Relaxed surfaces of InB2Nb6O11 (P-3m1)

Miller indices refer to the conventional cell with roughly a = 5.9 Å, c = 8.6 Å. A slab's termination, or an adsorbate's site, needn't be the most stable one. Unless it was free, the lattice is the bulk crystal's, which may come from another functional.

A (0001) slab (8 B, 4 In, 24 Nb and 44 O atoms), relaxed in r2SCAN:
80
Lattice="5.9528 0 0 0 10.3106 0 0 0 32.409" pbc="T T F"
In 0 0.007 7.757
O 0 2.081 9.471
B 0 3.467 9.476
O 1.209 4.156 9.515
O 4.743 4.156 9.515
O 2.976 7.16 9.506
B 2.976 8.551 9.465
O 1.779 9.251 9.465
O 4.173 9.251 9.465
O 2.976 1.698 9.578
O 0 6.884 9.585
Nb 1.397 0.799 10.64
Nb 4.556 0.799 10.64
Nb 2.976 3.533 10.597
Nb 1.576 5.962 10.6
Nb 4.377 5.962 10.6
Nb 0 8.693 10.642
O 1.491 2.585 11.78
O 4.462 2.585 11.78
O 0 5.163 11.788
O 1.496 7.72 11.787
O 4.457 7.72 11.787
O 2.976 10.287 11.778
Nb 0 1.607 12.937
Nb 1.575 4.342 12.943
Nb 4.378 4.342 12.943
Nb 2.976 6.773 12.947
Nb 1.398 9.499 12.941
Nb 4.555 9.499 12.941
O 0 3.435 13.987
O 2.976 8.585 14
O 1.775 1.03 14.084
O 4.178 1.03 14.084
B 2.976 1.723 14.097
O 2.976 3.117 14.072
O 1.205 6.164 14.072
O 4.748 6.164 14.072
B 0 6.861 14.097
O 0 8.247 14.088
In 0 10.304 16.118
In 2.976 5.162 16.291
O 0 2.038 18.337
B 0 3.432 18.312
O 1.202 4.125 18.325
O 4.751 4.125 18.325
O 2.976 7.219 18.321
B 2.976 8.605 18.312
O 1.771 9.302 18.337
O 4.181 9.302 18.337
O 2.976 1.72 18.422
O 0 6.881 18.409
Nb 1.401 0.813 19.466
Nb 4.552 0.813 19.466
Nb 2.976 3.548 19.472
Nb 1.579 5.967 19.468
Nb 4.374 5.967 19.468
Nb 0 8.693 19.462
O 1.485 2.571 20.629
O 4.468 2.571 20.629
O 0 5.179 20.631
O 1.481 7.746 20.622
O 4.472 7.746 20.622
O 2.976 10.303 20.621
Nb 0 1.623 21.812
Nb 1.58 4.356 21.769
Nb 4.373 4.356 21.769
Nb 2.976 6.772 21.767
Nb 1.401 9.504 21.809
Nb 4.552 9.504 21.809
O 0 3.458 22.831
O 2.976 8.582 22.824
O 1.767 0.999 22.894
O 4.186 0.999 22.894
B 2.976 1.689 22.933
O 2.976 3.075 22.938
O 1.197 6.215 22.944
O 4.756 6.215 22.944
B 0 6.914 22.944
O 0 8.306 22.903
In 2.976 5.148 24.652

A (0001) slab (4 B, 2 In, 12 Nb and 22 O atoms), relaxed in r2SCAN with the first 17 atoms held:
40
Lattice="5.9528 0 0 -2.9764 5.1553 0 0 0 30.3143" pbc="T T F"
O 2.976 0 11.797
O -1.488 2.578 11.797
O 1.488 2.578 11.797
Nb 0 1.615 12.957
Nb -1.578 4.348 12.957
Nb 1.578 4.348 12.957
O 0 3.437 14.004
O 1.774 1.024 14.094
O 4.179 1.024 14.094
B 2.976 1.718 14.11
O 2.976 3.107 14.094
In 0 0 16.205
O 0 2.048 18.315
B 0 3.437 18.299
O -1.203 4.131 18.315
O 1.203 4.131 18.315
O 2.976 1.718 18.405
In 0 0 7.792
O 0 2.052 9.461
B 0 3.437 9.459
O -1.2 4.13 9.461
O 1.2 4.13 9.461
O 2.976 1.718 9.596
Nb 1.397 0.807 10.655
Nb 4.556 0.807 10.655
Nb 2.976 3.542 10.655
Nb 1.399 0.808 19.449
Nb 4.554 0.808 19.449
Nb 2.976 3.54 19.449
O -1.479 2.583 20.599
O 1.479 2.583 20.599
O 0 5.144 20.599
Nb 0 1.618 21.792
Nb -1.576 4.347 21.792
Nb 1.576 4.347 21.792
O 0 3.437 22.805
O 1.771 1.023 22.854
O 4.181 1.023 22.854
B 2.976 1.718 22.896
O 2.976 3.11 22.854

A (02-21) slab (10 B, 5 In, 30 Nb and 55 O atoms), relaxed in r2SCAN with the first 36 atoms held:
100
Lattice="5.9528 0 0 -2.9764 18.3674 0 0 0 27.0662" pbc="T T F"
B 2.976 17.321 11.277
Nb 1.578 7.017 11.551
Nb 4.375 7.017 11.551
Nb 0 16.244 11.699
O -1.774 17.501 11.948
O 1.774 17.501 11.948
O 0 8.278 12.131
In 2.976 1.447 12.338
O 0 12.805 12.254
O 2.976 8.456 12.422
O 2.976 12.984 12.545
O 1.203 3.76 12.728
O 4.75 3.76 12.728
Nb 2.976 5.017 12.977
Nb -1.399 14.244 13.126
Nb 1.399 14.244 13.126
B 0 3.94 13.399
O 1.488 6.401 13.575
O 4.465 6.401 13.575
O 2.976 15.584 13.575
B 2.976 8.861 13.751
Nb -1.399 16.924 14.025
Nb 1.399 16.924 14.025
Nb 0 7.784 14.173
O 1.774 9.041 14.422
O 4.179 9.041 14.422
O 2.976 18.185 14.605
O 0 4.345 14.728
In 0 11.354 14.812
O 0 18.363 14.896
O 2.976 4.523 15.019
O -1.774 13.667 15.202
O 1.774 13.667 15.202
Nb 0 14.924 15.451
Nb 1.399 5.784 15.6
Nb 4.554 5.784 15.6
O -0.278 11.919 7.14
In 4.294 10.067 7.334
O 1.727 2.718 7.685
O 4.21 2.731 7.678
In 2.78 18.031 7.906
Nb -1.935 13.008 8.109
Nb -0.003 3.607 8.247
B 2.971 2.818 8.292
Nb 1.155 12.492 8.321
O 0.051 9.32 8.421
O 0.09 14.204 8.362
O 1.414 5.068 8.684
O 4.543 5.069 8.684
Nb 1.69 15.299 9.037
Nb -1.546 15.421 9.094
Nb 2.98 6.341 9.192
B 0.022 8.251 9.189
O 0.089 16.621 9.541
O -1.227 7.666 9.622
O 1.252 7.656 9.631
O 2.975 3.025 9.696
O -0.002 2.968 9.972
O 2.991 16.909 9.963
O -1.212 12.27 10.195
O 1.173 12.164 10.296
Nb 2.958 13.401 10.508
Nb 1.595 4.374 10.647
Nb 4.358 4.373 10.647
B -0.065 12.391 10.936
O -1.497 14.858 11.079
O 1.483 14.858 11.088
O 0 5.667 11.152
B 2.976 13.853 15.877
O 2.978 7.13 16
O -1.479 16.336 16.07
O 1.455 16.348 16.073
B 2.907 0.42 16.211
Nb 1.383 8.419 16.507
Nb 4.575 8.418 16.508
Nb 2.977 17.784 16.652
O 4.151 0.63 16.858
O 1.767 0.552 16.955
O 2.979 9.807 17.196
O 2.978 14.287 17.195
O 1.752 5.115 17.525
O 4.23 5.122 17.515
O 0.004 9.759 17.468
O 0.072 14.486 17.583
B 3 4.511 17.94
Nb 0.006 6.438 17.957
Nb -1.576 15.71 17.978
Nb 1.662 15.793 18.003
O 1.574 7.706 18.47
O 4.389 7.705 18.47
O 3.023 3.417 18.675
O 0.114 16.903 18.716
Nb 4.073 0.275 18.816
Nb 2.98 9.157 18.917
B 0.004 9.982 18.866
Nb -2.052 18.064 19.107
O -1.252 10.06 19.468
O 1.26 10.06 19.468
In 1.305 2.718 19.802
O 2.621 0.805 19.988

A (01-12) slab (8 B, 4 In, 24 Nb and 44 O atoms), relaxed in r2SCAN with the first 30 atoms held:
80
Lattice="5.9528 0 0 0 13.5648 0 0 0 27.8017" pbc="T T F"
O 2.976 3.734 11.716
Nb 1.578 5.415 11.658
Nb 4.375 5.415 11.658
B 2.976 10.897 11.776
O 0 4.042 11.862
O 1.774 11.415 12.24
O 4.179 11.415 12.24
Nb 0 10.227 12.72
O 1.488 8.742 12.976
O 4.465 8.742 12.976
Nb 2.976 7.256 13.232
O 1.203 6.068 13.712
O 4.75 6.068 13.712
O 2.976 13.441 14.09
O 0 0.185 14.236
B 0 6.586 14.175
Nb 1.399 12.069 14.294
Nb 4.554 12.069 14.294
In 2.976 3.919 14.651
O 2.976 10.701 14.651
Nb 1.399 9.333 15.008
Nb 4.554 9.333 15.008
B 0 1.251 15.126
O 0 7.652 15.066
O 2.976 7.961 15.212
O 1.203 1.769 15.59
O 4.75 1.769 15.59
Nb 2.976 0.581 16.07
O 1.488 12.66 16.326
O 4.465 12.66 16.326
O 2.976 0.541 7.324
O 2.976 5.562 7.345
O 0 0.314 7.354
Nb 1.338 4.317 7.62
Nb 4.615 4.317 7.62
O 0 5.997 7.561
O 2.976 3.053 7.79
Nb 1.439 1.642 8.158
Nb 4.514 1.642 8.158
In 2.976 12.139 8.354
B 0 7.048 8.455
B 0 13.231 8.533
O 1.213 7.533 8.935
O 4.739 7.533 8.935
Nb 2.976 6.359 9.356
O 1.496 4.855 9.603
O 4.456 4.855 9.603
Nb 0 3.36 9.862
O 1.792 2.234 10.226
O 4.161 2.234 10.226
B 2.976 2.735 10.739
O 0 9.529 10.755
Nb 1.577 8.173 10.938
Nb 4.376 8.173 10.938
O 2.976 9.803 10.911
In 0 13.527 10.943
O 0 6.792 11.322
Nb 0 11.19 16.599
O 1.772 10.012 17.047
O 4.181 10.012 17.047
O 0 3.919 17.31
B 2.976 10.538 17.527
Nb 1.563 2.417 17.643
Nb 4.39 2.417 17.643
O 2.976 4.015 17.62
O 0 1.053 18.024
In 0 7.514 18.034
O 2.976 11.605 18.406
Nb 1.568 13.252 18.481
Nb 4.385 13.252 18.481
B 2.976 5.1 18.561
O 0 11.884 18.554
O 1.72 5.534 18.965
O 4.233 5.534 18.965
Nb 0 4.247 19.165
O 1.404 2.971 19.693
O 4.549 2.971 19.693
Nb 2.976 1.54 19.998
O 1.585 0.198 20.301
O 4.368 0.198 20.301

A (01-11) slab (6 B, 3 In, 18 Nb and 33 O atoms), relaxed in r2SCAN with the first 20 atoms held:
60
Lattice="5.9528 0 0 -2.9764 10.2114 0 0 0 26.9393" pbc="T T F"
O 0 5.993 11.84
O 2.976 6.237 12.079
Nb -1.399 7.601 12.337
Nb 1.399 7.601 12.337
O 2.976 9.01 12.448
Nb 1.578 0.207 12.56
Nb 4.375 0.207 12.56
O 0 1.571 12.818
O 2.976 1.815 13.057
B 2.976 2.53 14.248
Nb 0 8.824 14.428
O -1.774 7.544 14.492
O 1.774 7.544 14.492
O 1.488 0.1 14.673
O 4.465 0.1 14.673
In 0 5.205 14.673
Nb 0 1.587 14.919
O 1.774 2.866 14.855
O 4.179 2.866 14.855
B 2.976 7.881 15.099
O 2.976 4.27 6.868
O 0 6.412 7.6
O 0 3.72 7.914
Nb 1.527 4.959 7.896
Nb 4.426 4.959 7.896
Nb -1.625 7.775 8.177
Nb 1.625 7.775 8.177
O 0 9.097 8.283
O 2.976 9.368 8.654
B 2.976 10.119 9.809
In 2.976 2.442 10.009
Nb 2.976 6.147 9.983
O -1.2 4.93 10.054
O 1.2 4.93 10.054
O -1.479 7.676 10.208
O 1.479 7.676 10.208
O 1.205 0.265 10.401
O 4.748 0.265 10.401
Nb 0 9.182 10.469
B 0 5.269 10.664
O 2.976 8.575 16.302
O 0 8.924 16.622
Nb 1.361 0.039 16.782
Nb 4.592 0.039 16.782
O 2.976 1.416 16.994
Nb 1.379 2.83 16.981
Nb 4.574 2.83 16.981
O 2.976 4.356 17.187
O 0 4.427 17.436
B 0 5.075 18.709
In 2.976 7.453 18.665
Nb 0 1.47 18.913
Nb 2.976 4.299 19.023
O 1.524 2.791 19.078
O 4.428 2.791 19.078
O 1.712 0.016 19.164
O 4.24 0.016 19.164
B 2.976 0.099 19.17
O -1.22 5.386 19.266
O 1.22 5.386 19.266
